Relaxed structures from a DFT study of interstitial Li at the antiphase boundary on (110) in GaAs (F-43m); after sliding sideways from the ideal structure

They can include metastable forms, forms that only their symmetry keeps from distorting, and reference structures, such as a clean host or a free molecule. Many lattices were held, and may come from another functional. Learned potentials proposed many of the starting structures, and made any amorphous part.

A periodic cell with the fault and a point defect at one site (108 As, 108 Ga and 1 Li atoms, charge +1), relaxed in r2SCAN:
217
Lattice="0 11.3437 0 -12.0318 0 0 0 0 36.1827" pbc="T T T"
Ga -10.03 3.003 0.941
Ga -6.02 3.001 0.946
Ga -2.01 3.002 0.945
As -8.025 4.417 0.941
As -4.015 4.417 0.939
As -0.004 4.417 0.941
Ga -10.031 8.673 0.946
Ga -6.02 8.672 0.947
Ga -2.011 8.672 0.946
As -8.025 10.087 0.94
As -4.015 10.088 0.94
As -0.005 10.087 0.941
Ga -8.019 0.162 2.93
Ga -4.014 0.161 2.932
Ga -0.009 0.163 2.93
Ga -8.024 5.835 2.932
Ga -4.014 5.831 2.932
Ga -0.004 5.836 2.931
As -10.03 1.572 2.956
As -6.018 1.579 2.963
As -2.01 1.58 2.963
As -6.018 7.249 2.964
As -2.01 7.25 2.964
As -10.03 7.251 2.964
Ga -10.03 3.043 4.915
As -8.02 4.434 4.945
As -4.014 4.424 4.938
As -0.007 4.436 4.945
As -8.023 10.094 4.936
As -4.013 10.102 4.94
As -0.005 10.094 4.935
Ga -6.019 3.016 4.955
Ga -2.007 3.017 4.956
Ga -10.03 8.685 4.958
Ga -6.013 8.686 4.959
Ga -2.014 8.686 4.959
As -10.029 1.513 6.918
As -6.01 1.509 6.94
As -2.017 1.509 6.94
As -10.029 7.176 6.935
As -6.016 7.158 6.925
As -2.011 7.158 6.925
Ga -7.987 0.034 7.018
Ga -4.014 0.041 7.031
Ga -0.041 0.033 7.017
Ga -12.03 5.711 7.046
Ga -8.029 5.711 7.044
Ga -4.014 5.698 7.033
Ga -8.012 4.221 8.943
Ga -4.014 4.221 8.94
Ga -0.016 4.22 8.944
Ga -7.921 9.823 8.93
Ga -0.108 9.823 8.931
Ga -4.013 9.912 8.937
As -6.015 2.759 9.048
As -2.012 2.759 9.048
As -10.03 8.433 9.045
As -5.966 8.386 9.046
As -2.061 8.384 9.047
Li -10.03 11.267 8.973
As -10.03 2.77 9.062
Ga -6.016 1.249 11.017
Ga -2.014 1.249 11.018
As -8.029 5.501 11.042
As -4.015 5.488 11.048
As 0 5.5 11.044
Ga -10.031 6.917 11.036
Ga -6.018 6.898 11.047
Ga -2.012 6.895 11.049
As -12.028 11.176 11.036
As -8.033 11.175 11.035
As -4.015 11.171 11.045
Ga -10.031 1.318 11.149
As -6.021 2.676 13.023
As -2.009 2.675 13.024
As -10.03 8.352 13.029
As -6.02 8.357 13.024
As -2.008 8.358 13.024
As -10.03 2.729 13.1
Ga -8.002 4.121 13.063
Ga -4.015 4.092 13.057
Ga -0.027 4.12 13.064
Ga -12.03 9.768 13.055
Ga -8.029 9.769 13.054
Ga -4.014 9.774 13.056
Ga -6.018 1.262 15.046
Ga -2.009 1.262 15.047
As -4.014 5.517 15.047
Ga -6.016 6.939 15.048
Ga -2.012 6.94 15.048
As -8.021 11.186 15.049
As -4.013 11.189 15.05
As -0.006 11.186 15.049
Ga -10.029 1.248 15.079
As -8.02 5.524 15.059
As -0.008 5.524 15.059
Ga -10.029 6.934 15.051
As -10.03 2.683 17.065
As -6.017 2.68 17.05
As -2.009 2.679 17.051
Ga -8.021 4.097 17.059
Ga -4.013 4.099 17.053
Ga -0.006 4.097 17.059
As -10.029 8.352 17.054
As -6.016 8.353 17.053
As -2.011 8.353 17.053
Ga -8.023 9.767 17.056
Ga -4.013 9.772 17.057
Ga -0.004 9.767 17.056
As -4.013 5.515 19.049
As -8.023 11.188 19.048
As -0.003 11.187 19.049
Ga -10.03 1.259 19.075
Ga -6.018 1.261 19.066
Ga -2.008 1.26 19.066
As -8.023 5.516 19.052
As -0.003 5.516 19.052
Ga -10.029 6.931 19.068
Ga -6.017 6.932 19.067
Ga -2.009 6.931 19.067
As -4.014 11.189 19.05
Ga -4.014 4.095 21.049
Ga -8.024 9.768 21.049
Ga -4.014 9.768 21.05
As -10.029 2.68 21.079
As -6.019 2.679 21.074
As -2.009 2.679 21.074
Ga -8.024 4.096 21.052
Ga -0.004 4.094 21.053
As -10.029 8.352 21.074
As -6.019 8.351 21.074
As -2.01 8.351 21.074
Ga -0.004 9.766 21.051
As -8.025 5.5 23.049
As -4.014 5.499 23.047
As -8.025 11.171 23.048
As -4.014 11.171 23.048
As -0.004 11.171 23.049
Ga -10.03 1.236 23.078
Ga -6.019 1.236 23.075
Ga -2.009 1.236 23.075
As -0.004 5.5 23.05
Ga -10.03 6.909 23.076
Ga -6.019 6.908 23.075
Ga -2.009 6.908 23.076
As -10.031 2.759 25.04
As -6.02 2.759 25.038
As -2.009 2.759 25.038
As -10.031 8.431 25.039
As -6.02 8.431 25.038
As -2.009 8.431 25.039
Ga -8.026 4.213 25.146
Ga -4.014 4.213 25.145
Ga -0.004 4.215 25.148
Ga -8.025 9.885 25.144
Ga -4.014 9.885 25.145
Ga -0.004 9.886 25.148
Ga -8.026 0.045 27.033
Ga -4.015 0.046 27.032
Ga -0.005 0.045 27.036
Ga -8.026 5.717 27.033
Ga -4.015 5.718 27.032
Ga -0.004 5.717 27.037
As -10.031 1.499 27.141
As -6.02 1.499 27.139
As -2.009 1.5 27.14
As -10.031 7.171 27.14
As -6.02 7.171 27.139
As -2.01 7.172 27.14
Ga -10.03 3.022 29.105
Ga -6.02 3.023 29.103
Ga -2.01 3.023 29.104
As -8.025 4.432 29.13
As -4.015 4.433 29.129
As -0.004 4.431 29.132
Ga -10.03 8.694 29.105
Ga -6.02 8.695 29.103
Ga -2.01 8.695 29.105
As -8.025 10.104 29.13
As -4.015 10.105 29.129
As -0.004 10.103 29.132
Ga -8.024 0.166 31.127
Ga -4.015 0.166 31.127
Ga -0.004 0.165 31.13
As -10.03 1.58 31.105
As -6.02 1.582 31.104
As -2.009 1.581 31.104
Ga -8.025 5.838 31.128
Ga -4.015 5.838 31.127
Ga -0.004 5.837 31.13
As -10.03 7.252 31.105
As -6.02 7.254 31.104
As -2.009 7.253 31.104
Ga -10.031 3.002 33.112
Ga -6.021 3.003 33.112
Ga -2.01 3.002 33.112
As -8.026 4.418 33.127
As -4.015 4.418 33.126
As -0.005 4.417 33.128
Ga -10.031 8.674 33.113
Ga -6.021 8.675 33.112
Ga -2.01 8.674 33.112
As -8.026 10.09 33.127
As -4.015 10.09 33.126
As -0.005 10.089 33.128
Ga -8.025 0.165 35.121
Ga -4.016 0.165 35.12
Ga -0.006 0.166 35.121
As -10.031 1.581 35.124
As -6.02 1.582 35.125
As -2.011 1.582 35.125
Ga -8.025 5.838 35.12
Ga -4.016 5.837 35.119
Ga -0.006 5.838 35.12
As -10.031 7.253 35.125
As -6.021 7.254 35.125
As -2.011 7.254 35.125

A periodic cell with the fault and a point defect at one site (108 As, 108 Ga and 1 Li atoms, charge +1), relaxed in r2SCAN:
217
Lattice="0 11.3437 0 -12.0318 0 0 0 0 36.1827" pbc="T T T"
As -8.021 4.408 0.946
As -4.011 4.409 0.945
As -0.001 4.409 0.945
Ga -10.027 8.667 0.946
Ga -6.016 8.665 0.949
As -8.021 10.081 0.945
As -4.011 10.081 0.944
As 0 10.082 0.945
Ga -10.027 2.994 0.952
Ga -6.016 2.992 0.951
Ga -2.007 2.993 0.951
Ga -2.006 8.667 0.95
Ga -8.021 0.157 2.936
Ga -4.011 0.152 2.937
Ga -0.001 0.157 2.936
Ga -8.016 5.828 2.936
Ga -4.011 5.826 2.936
Ga -0.006 5.827 2.934
As -10.027 1.572 2.969
As -6.015 1.57 2.968
As -2.007 1.571 2.968
As -10.027 7.237 2.961
As -6.015 7.244 2.968
As -2.007 7.244 2.968
As -8.021 4.415 4.94
As -4.011 4.425 4.945
As -0.003 4.415 4.939
Ga -10.028 8.71 4.917
As -8.018 10.101 4.949
As -4.011 10.09 4.943
As -0.005 10.101 4.95
Ga -10.028 3.006 4.963
Ga -6.01 3.008 4.962
Ga -2.012 3.008 4.962
Ga -6.017 8.683 4.96
Ga -2.006 8.683 4.959
As -10.027 1.498 6.941
As -6.013 1.481 6.928
As -2.008 1.48 6.928
As -10.027 7.179 6.918
As -6.006 7.175 6.944
As -2.016 7.176 6.944
Ga -8.026 0.034 7.05
Ga -4.011 0.021 7.039
Ga -7.981 5.699 7.02
Ga -4.011 5.706 7.036
Ga -0.04 5.699 7.02
Ga -12.027 0.033 7.052
Ga -7.918 4.146 8.935
Ga -0.106 4.147 8.936
Ga -4.011 4.233 8.943
Li -10.027 5.585 8.946
Ga -8.008 9.886 8.947
Ga -4.011 9.886 8.945
Ga -0.012 9.886 8.95
As -5.964 2.707 9.05
As -2.059 2.706 9.051
As -10.028 2.756 9.051
As -10.026 8.435 9.063
As -6.012 8.424 9.053
As -2.009 8.425 9.053
Ga -10.026 1.239 11.041
As -12.027 5.495 11.041
As -8.03 5.495 11.039
Ga -6.014 6.913 11.023
Ga -2.01 6.915 11.023
As -12.027 11.165 11.049
As -8.025 11.165 11.047
Ga -6.014 1.219 11.052
Ga -2.007 1.218 11.053
As -4.012 5.493 11.051
Ga -10.028 6.977 11.146
As -4.011 11.154 11.052
As -10.025 2.672 13.035
As -6.015 2.68 13.028
As -2.005 2.678 13.029
As -6.016 8.341 13.028
As -2.005 8.341 13.029
Ga -12.026 4.088 13.061
Ga -8.026 4.09 13.06
Ga -4.01 4.096 13.061
As -10.025 8.391 13.098
Ga -7.999 9.784 13.067
Ga -4.011 9.758 13.062
Ga -0.021 9.783 13.069
Ga -10.025 1.255 15.057
Ga -6.012 1.263 15.052
Ga -2.007 1.261 15.053
As -8.017 5.508 15.053
As -4.009 5.511 15.055
As -0.001 5.509 15.053
Ga -10.025 6.915 15.081
Ga -6.014 6.928 15.051
Ga -2.005 6.928 15.053
As -8.015 11.189 15.063
As -4.01 11.183 15.052
As -0.003 11.189 15.064
As -10.025 2.674 17.058
As -6.012 2.676 17.058
As -2.006 2.676 17.058
Ga -8.019 4.09 17.061
Ga -4.009 4.096 17.063
Ga 0 4.089 17.06
As -10.025 8.349 17.069
As -6.013 8.346 17.055
As -2.005 8.347 17.056
Ga -8.017 9.764 17.064
Ga -4.009 9.767 17.059
Ga -0.001 9.763 17.064
Ga -10.026 1.254 19.073
Ga -6.014 1.255 19.072
Ga -2.004 1.255 19.072
As -8.02 5.511 19.053
As -4.009 5.513 19.056
As 0 5.509 19.053
Ga -10.026 6.925 19.08
Ga -6.015 6.928 19.071
Ga -2.003 6.927 19.072
As -8.02 11.183 19.057
As -4.009 11.182 19.054
As 0 11.182 19.057
As -10.026 2.674 21.08
As -6.016 2.675 21.08
As -2.006 2.674 21.079
Ga -8.021 4.09 21.054
Ga -4.011 4.091 21.055
Ga 0 4.089 21.055
As -10.026 8.346 21.084
As -6.016 8.346 21.079
As -2.005 8.346 21.08
Ga -8.02 9.762 21.057
Ga -4.011 9.762 21.055
Ga 0 9.761 21.058
Ga -10.026 1.232 23.081
Ga -6.017 1.232 23.082
Ga -2.007 1.231 23.081
As -8.022 5.493 23.053
As -4.012 5.495 23.053
As -0.001 5.494 23.053
Ga -10.027 6.902 23.083
Ga -6.017 6.904 23.081
Ga -2.007 6.903 23.081
As -8.021 11.166 23.054
As -4.012 11.166 23.053
As -0.001 11.167 23.055
As -10.029 2.754 25.044
As -6.017 2.754 25.044
As -2.006 2.754 25.044
As -10.029 8.426 25.045
As -6.017 8.426 25.044
As -2.006 8.426 25.044
Ga -8.023 4.207 25.15
Ga -4.011 4.208 25.15
Ga -4.011 9.879 25.15
Ga -0.002 4.21 25.152
Ga -8.023 9.879 25.15
Ga -0.002 9.882 25.153
Ga -8.023 0.039 27.038
Ga -4.013 0.039 27.038
Ga -0.002 0.04 27.042
Ga -8.023 5.711 27.038
Ga -4.013 5.711 27.038
Ga -0.002 5.712 27.041
As -10.028 1.493 27.145
As -6.018 1.493 27.145
As -2.008 1.493 27.145
As -10.028 7.165 27.146
As -6.018 7.165 27.145
As -2.008 7.166 27.145
Ga -10.028 3.017 29.109
Ga -6.018 3.016 29.11
Ga -2.009 3.017 29.109
As -8.023 4.425 29.135
As -4.013 4.426 29.135
As -0.003 4.425 29.136
Ga -10.028 8.689 29.11
Ga -6.018 8.688 29.11
Ga -2.009 8.689 29.109
As -8.023 10.097 29.135
As -4.013 10.098 29.135
As -0.003 10.097 29.137
Ga -8.023 0.159 31.134
Ga -4.012 0.159 31.133
Ga -0.002 0.159 31.134
As -10.028 1.574 31.109
As -6.018 1.574 31.11
As -2.007 1.574 31.109
Ga -8.023 5.83 31.134
Ga -4.013 5.831 31.134
Ga -0.002 5.831 31.133
As -10.028 7.246 31.109
As -6.018 7.246 31.11
As -2.007 7.246 31.109
Ga -10.029 2.994 33.118
Ga -6.017 2.996 33.117
Ga -2.007 2.995 33.117
As -8.024 4.41 33.133
As -4.012 4.41 33.132
As -0.002 4.41 33.133
Ga -10.028 8.666 33.117
Ga -6.017 8.668 33.116
Ga -2.006 8.666 33.117
As -8.023 10.082 33.133
As -4.011 10.082 33.132
As -0.001 10.082 33.133
Ga -8.022 0.158 35.125
Ga -4.012 0.158 35.124
Ga -0.001 0.159 35.125
As -10.027 1.575 35.131
As -6.017 1.575 35.129
As -2.007 1.575 35.13
Ga -8.021 5.829 35.126
Ga -4.012 5.83 35.125
Ga -0.002 5.83 35.125
As -10.027 7.245 35.129
As -6.017 7.247 35.129
As -2.007 7.246 35.13

A periodic cell with the fault and a point defect at one site (108 As, 108 Ga and 1 Li atoms, charge +1), relaxed in r2SCAN:
217
Lattice="0 11.3437 0 -12.0318 0 0 0 0 36.1827" pbc="T T T"
Ga -10.022 2.994 0.941
Ga -6.016 2.991 0.947
Ga -2.011 2.994 0.941
As -8.02 4.409 0.94
As -4.013 4.41 0.94
As -0.001 4.404 0.938
Ga -10.026 8.666 0.948
Ga -6.016 8.664 0.946
Ga -2.006 8.666 0.948
As -8.021 10.08 0.941
As -4.012 10.08 0.941
As -0.001 10.081 0.942
Ga -8.016 0.151 2.934
Ga -4.018 0.15 2.934
Ga -0.001 0.15 2.935
Ga -8.018 5.827 2.93
Ga -4.015 5.827 2.93
Ga -0.001 5.854 2.899
As -10.025 1.564 2.955
As -6.017 1.573 2.967
As -2.009 1.564 2.955
As -10.021 7.248 2.972
As -6.016 7.246 2.965
As -2.012 7.248 2.972
Ga -9.982 3.01 4.928
Ga -2.051 3.011 4.928
As -8.008 4.44 4.949
As -4.025 4.44 4.949
As -0.001 4.439 4.932
As -8.02 10.09 4.94
As -4.013 10.09 4.941
As -0.001 10.092 4.941
Ga -6.016 3.01 4.96
Ga -10.027 8.681 4.973
Ga -6.016 8.674 4.965
Ga -2.006 8.681 4.973
As -9.985 1.465 6.945
As -6.017 1.507 6.943
As -2.048 1.465 6.945
As -6.016 7.171 6.947
Li 0 2.93 6.964
As -10.016 7.173 6.952
As -2.017 7.173 6.952
Ga -8.015 5.709 7.057
Ga -4.018 5.708 7.057
Ga -0.001 5.751 7.065
Ga -7.968 11.332 7.053
Ga -4.065 11.332 7.053
Ga -0.001 11.33 7.055
Ga -8.013 4.22 8.953
Ga -4.02 4.219 8.953
Ga -8.018 9.874 8.973
Ga -4.015 9.874 8.973
Ga 0 9.875 8.975
As -6.017 2.75 9.058
As -10.024 2.761 9.068
As -2.008 2.761 9.068
Ga 0 4.309 9.066
As -10.025 8.425 9.061
As -6.016 8.416 9.061
As -2.007 8.425 9.061
Ga -10.03 1.231 11.044
Ga -6.016 1.237 11.034
Ga -2.003 1.231 11.044
Ga -10.001 6.926 11.045
Ga -6.016 6.905 11.038
Ga -2.031 6.926 11.045
As -8.019 5.491 11.055
As -4.013 5.491 11.055
As 0 5.545 11.125
As -8.021 11.17 11.055
As -4.011 11.17 11.055
As 0 11.166 11.059
As -10.023 2.674 13.034
As -6.016 2.675 13.03
As -2.01 2.674 13.034
As -6.016 8.349 13.03
As -10.021 8.355 13.04
As -2.011 8.355 13.041
Ga -8.019 4.093 13.066
Ga -4.013 4.093 13.066
Ga 0 4.076 13.093
Ga -8.017 9.771 13.067
Ga -4.016 9.771 13.067
Ga 0 9.763 13.068
Ga -6.016 6.929 15.049
Ga -10.026 1.253 15.054
Ga -6.016 1.259 15.052
Ga -2.007 1.253 15.054
As -8.02 5.511 15.057
As -4.012 5.511 15.057
As 0 5.513 15.066
Ga -10.024 6.927 15.054
Ga -2.009 6.927 15.054
As -8.019 11.185 15.06
As -4.014 11.185 15.06
As -0.001 11.182 15.058
As -10.026 2.674 17.056
As -6.016 2.675 17.057
As -2.006 2.674 17.056
Ga -8.021 4.091 17.061
Ga -4.011 4.091 17.061
Ga 0 4.089 17.066
As -10.026 8.345 17.057
As -6.016 8.345 17.055
As -2.006 8.345 17.057
Ga -8.021 9.762 17.061
Ga -4.012 9.762 17.061
Ga -0.001 9.761 17.06
Ga -10.027 1.252 19.069
Ga -6.016 1.253 19.069
Ga -2.005 1.253 19.069
As -8.022 5.51 19.054
As -4.011 5.51 19.054
As -0.001 5.509 19.058
Ga -10.028 6.925 19.07
Ga -6.017 6.925 19.069
Ga -2.005 6.925 19.07
As -8.022 11.181 19.055
As -4.011 11.181 19.054
As -0.001 11.18 19.054
As -10.027 2.672 21.077
As -6.016 2.673 21.077
As -2.006 2.672 21.078
Ga -8.022 4.088 21.053
Ga -4.011 4.088 21.052
Ga -0.001 4.087 21.056
As -10.027 8.345 21.078
As -6.016 8.345 21.077
As -2.006 8.344 21.078
Ga -8.021 9.76 21.053
Ga -4.011 9.76 21.053
Ga -0.001 9.76 21.054
Ga -10.027 1.229 23.077
Ga -6.016 1.23 23.077
Ga -2.007 1.229 23.077
As -8.022 5.493 23.051
As -4.012 5.493 23.051
As -0.001 5.493 23.053
Ga -10.027 6.901 23.078
Ga -6.017 6.902 23.077
Ga -2.007 6.901 23.078
As -8.021 11.165 23.051
As -4.012 11.165 23.051
As -0.001 11.165 23.052
As -10.028 2.753 25.041
As -6.016 2.753 25.041
As -2.005 2.753 25.041
As -10.028 8.425 25.041
As -6.017 8.425 25.04
As -2.006 8.425 25.041
Ga -8.022 4.206 25.146
Ga -4.01 4.206 25.146
Ga -0.001 4.208 25.149
Ga -8.022 9.878 25.147
Ga -4.011 9.878 25.146
Ga -0.001 9.88 25.149
Ga -8.022 0.039 27.034
Ga -4.011 0.039 27.034
Ga 0 0.038 27.038
Ga -8.022 5.71 27.033
Ga -4.011 5.71 27.034
Ga -0.001 5.71 27.038
As -10.027 1.493 27.142
As -6.016 1.493 27.142
As -2.006 1.492 27.142
As -10.027 7.164 27.142
As -6.016 7.164 27.141
As -2.006 7.164 27.143
Ga -10.027 3.016 29.104
Ga -6.017 3.016 29.104
Ga -2.006 3.016 29.104
As -8.022 4.425 29.131
As -4.011 4.425 29.131
As -0.001 4.424 29.134
Ga -10.026 8.687 29.105
Ga -6.017 8.688 29.104
Ga -2.006 8.688 29.105
As -8.022 10.097 29.131
As -4.011 10.097 29.131
As 0 10.096 29.133
Ga -8.022 0.158 31.129
Ga -4.012 0.158 31.128
Ga -0.001 0.158 31.13
As -10.028 1.573 31.105
As -6.017 1.574 31.106
As -2.006 1.573 31.105
Ga -8.022 5.83 31.128
Ga -4.011 5.83 31.128
Ga -0.001 5.83 31.13
As -10.027 7.245 31.106
As -6.017 7.246 31.105
As -2.006 7.246 31.106
Ga -10.027 2.994 33.111
Ga -6.016 2.995 33.112
Ga -2.006 2.994 33.111
As -8.022 4.41 33.128
As -4.011 4.41 33.128
As -0.001 4.409 33.129
Ga -10.027 8.665 33.113
Ga -6.016 8.667 33.112
Ga -2.006 8.666 33.113
As -8.022 10.081 33.128
As -4.011 10.082 33.128
As 0 10.081 33.13
Ga -8.021 0.156 35.12
Ga -4.012 0.156 35.12
Ga -0.001 0.158 35.12
As -10.026 1.573 35.124
As -6.017 1.574 35.126
As -2.007 1.573 35.124
Ga -8.021 5.829 35.119
Ga -4.012 5.83 35.119
Ga 0 5.832 35.118
As -10.026 7.246 35.128
As -6.016 7.246 35.125
As -2.006 7.247 35.128
